Relaxed structures from a DFT study of these cases:
- Zn (P63/mmc)
- pseudomorphic Zn on bare MgO(100)

They can include metastable forms and reference structures, such as a clean host or a free molecule. Learned potentials proposed many of the starting structures, and made any amorphous part.

Whole layers (Mg3O3Zn), relaxed in r2SCAN+rVV10 with the first 2 atoms held:
7
Lattice="2.9664 0 0 0 2.9664 0 0 0 26.2" pbc="T T F"
O 0 0 2
Mg 1.483 1.483 2.04
Mg 0 0 4.12
O 1.483 1.483 4.122
O 0 0 6.237
Mg 1.483 1.483 6.21
Zn 1.483 1.483 9.42

Whole layers (Mg3O3Zn), relaxed in r2SCAN+rVV10 with the first 2 atoms held:
7
Lattice="2.9664 0 0 0 2.9664 0 0 0 26.2" pbc="T T F"
O 0 0 2
Mg 1.483 1.483 2.04
Mg 0 0 4.119
O 1.483 1.483 4.123
O 0 0 6.231
Mg 1.483 1.483 6.216
Zn 1.483 0 9.053

Whole layers (Mg3O3Zn), relaxed in PBEsol with the first 2 atoms held:
7
Lattice="2.9664 0 0 0 2.9664 0 0 0 26.2" pbc="T T F"
O 0 0 2
Mg 1.483 1.483 2.04
Mg 0 0 4.128
O 1.483 1.483 4.139
O 0 0 6.24
Mg 1.483 1.483 6.264
Zn 0 0 8.685

Whole layers (Mg3O3Zn), relaxed in rev-vdW-DF2 with the first 2 atoms held:
7
Lattice="2.9664 0 0 0 2.9664 0 0 0 26.2" pbc="T T F"
O 0 0 2
Mg 1.483 1.483 2.04
Mg 0 0 4.146
O 1.483 1.483 4.154
O 0 0 6.279
Mg 1.483 1.483 6.288
Zn 0 0 8.907

Whole layers (Mg3O3Zn), relaxed in r2SCAN+rVV10 with the first 2 atoms held:
7
Lattice="2.9664 0 0 0 2.9664 0 0 0 26.2" pbc="T T F"
O 0 0 2
Mg 1.483 1.483 2.04
Mg 0 0 4.116
O 1.483 1.483 4.126
O 0 0 6.216
Mg 1.483 1.483 6.235
Zn 0 0 8.659

Whole layers (Mg3O3Zn2), relaxed in r2SCAN+rVV10 with the first 2 atoms held:
8
Lattice="2.9664 0 0 0 2.9664 0 0 0 26.2" pbc="T T F"
O 0 0 2
Mg 1.483 1.483 2.04
Mg 0 0 4.118
O 1.483 1.483 4.122
O 0 0 6.232
Mg 1.483 1.483 6.214
Zn 1.483 0 9.141
Zn 0 1.483 10.604

Whole layers (Mg3O3Zn2), relaxed in r2SCAN+rVV10 with the first 2 atoms held:
8
Lattice="2.9664 0 0 0 2.9664 0 0 0 26.2" pbc="T T F"
O 0 0 2
Mg 1.483 1.483 2.04
Mg 0 0 4.12
O 1.483 1.483 4.122
O 0 0 6.238
Mg 1.483 1.483 6.208
Zn 1.483 1.483 9.589
Zn 0 0 11.073

Whole layers (Mg3O3Zn2), relaxed in PBEsol with the first 2 atoms held:
8
Lattice="2.9664 0 0 0 2.9664 0 0 0 26.2" pbc="T T F"
O 0 0 2
Mg 1.483 1.483 2.04
Mg 0 0 4.128
O 1.483 1.483 4.142
O 0 0 6.247
Mg 1.483 1.483 6.276
Zn 0 0 8.61
Zn 1.483 1.483 10.02

Whole layers (Mg3O3Zn2), relaxed in rev-vdW-DF2 with the first 2 atoms held:
8
Lattice="2.9664 0 0 0 2.9664 0 0 0 26.2" pbc="T T F"
O 0 0 2
Mg 1.483 1.483 2.04
Mg 0 0 4.146
O 1.483 1.483 4.155
O 0 0 6.281
Mg 1.483 1.483 6.295
Zn 0 0 8.851
Zn 1.483 1.483 10.503

Whole layers (Mg3O3Zn2), relaxed in r2SCAN+rVV10 with the first 2 atoms held:
8
Lattice="2.9664 0 0 0 2.9664 0 0 0 26.2" pbc="T T F"
O 0 0 2
Mg 1.483 1.483 2.04
Mg 0 0 4.115
O 1.483 1.483 4.127
O 0 0 6.218
Mg 1.483 1.483 6.243
Zn 0 0 8.567
Zn 1.483 1.483 9.94

Whole layers (Mg3O3Zn3), relaxed in r2SCAN+rVV10 with the first 2 atoms held:
9
Lattice="2.9664 0 0 0 2.9664 0 0 0 26.2" pbc="T T F"
O 0 0 2
Mg 1.483 1.483 2.04
Mg 0 0 4.118
O 1.483 1.483 4.123
O 0 0 6.234
Mg 1.483 1.483 6.216
Zn 1.483 0 9.131
Zn 0 1.483 10.735
Zn 1.483 0 12.35

Whole layers (Mg3O3Zn3), relaxed in r2SCAN+rVV10 with the first 2 atoms held:
9
Lattice="2.9664 0 0 0 2.9664 0 0 0 26.2" pbc="T T F"
O 0 0 2
Mg 1.483 1.483 2.04
Mg 0 0 4.12
O 1.483 1.483 4.122
O 0 0 6.239
Mg 1.483 1.483 6.209
Zn 1.483 1.483 9.591
Zn 0 0 11.205
Zn 1.483 1.483 12.816

Whole layers (Mg3O3Zn3), relaxed in PBEsol with the first 2 atoms held:
9
Lattice="2.9664 0 0 0 2.9664 0 0 0 26.2" pbc="T T F"
O 0 0 2
Mg 1.483 1.483 2.04
Mg 0 0 4.127
O 1.483 1.483 4.142
O 0 0 6.247
Mg 1.483 1.483 6.276
Zn 0 0 8.595
Zn 1.483 1.483 10.135
Zn 0 0 11.758

Whole layers (Mg3O3Zn3), relaxed in rev-vdW-DF2 with the first 2 atoms held:
9
Lattice="2.9664 0 0 0 2.9664 0 0 0 26.2" pbc="T T F"
O 0 0 2
Mg 1.483 1.483 2.04
Mg 0 0 4.145
O 1.483 1.483 4.157
O 0 0 6.282
Mg 1.483 1.483 6.299
Zn 0 0 8.802
Zn 1.483 1.483 10.475
Zn 0 0 12.236

Whole layers (Mg3O3Zn3), relaxed in r2SCAN+rVV10 with the first 2 atoms held:
9
Lattice="2.9664 0 0 0 2.9664 0 0 0 26.2" pbc="T T F"
O 0 0 2
Mg 1.483 1.483 2.04
Mg 0 0 4.114
O 1.483 1.483 4.128
O 0 0 6.218
Mg 1.483 1.483 6.245
Zn 0 0 8.552
Zn 1.483 1.483 10.075
Zn 0 0 11.691
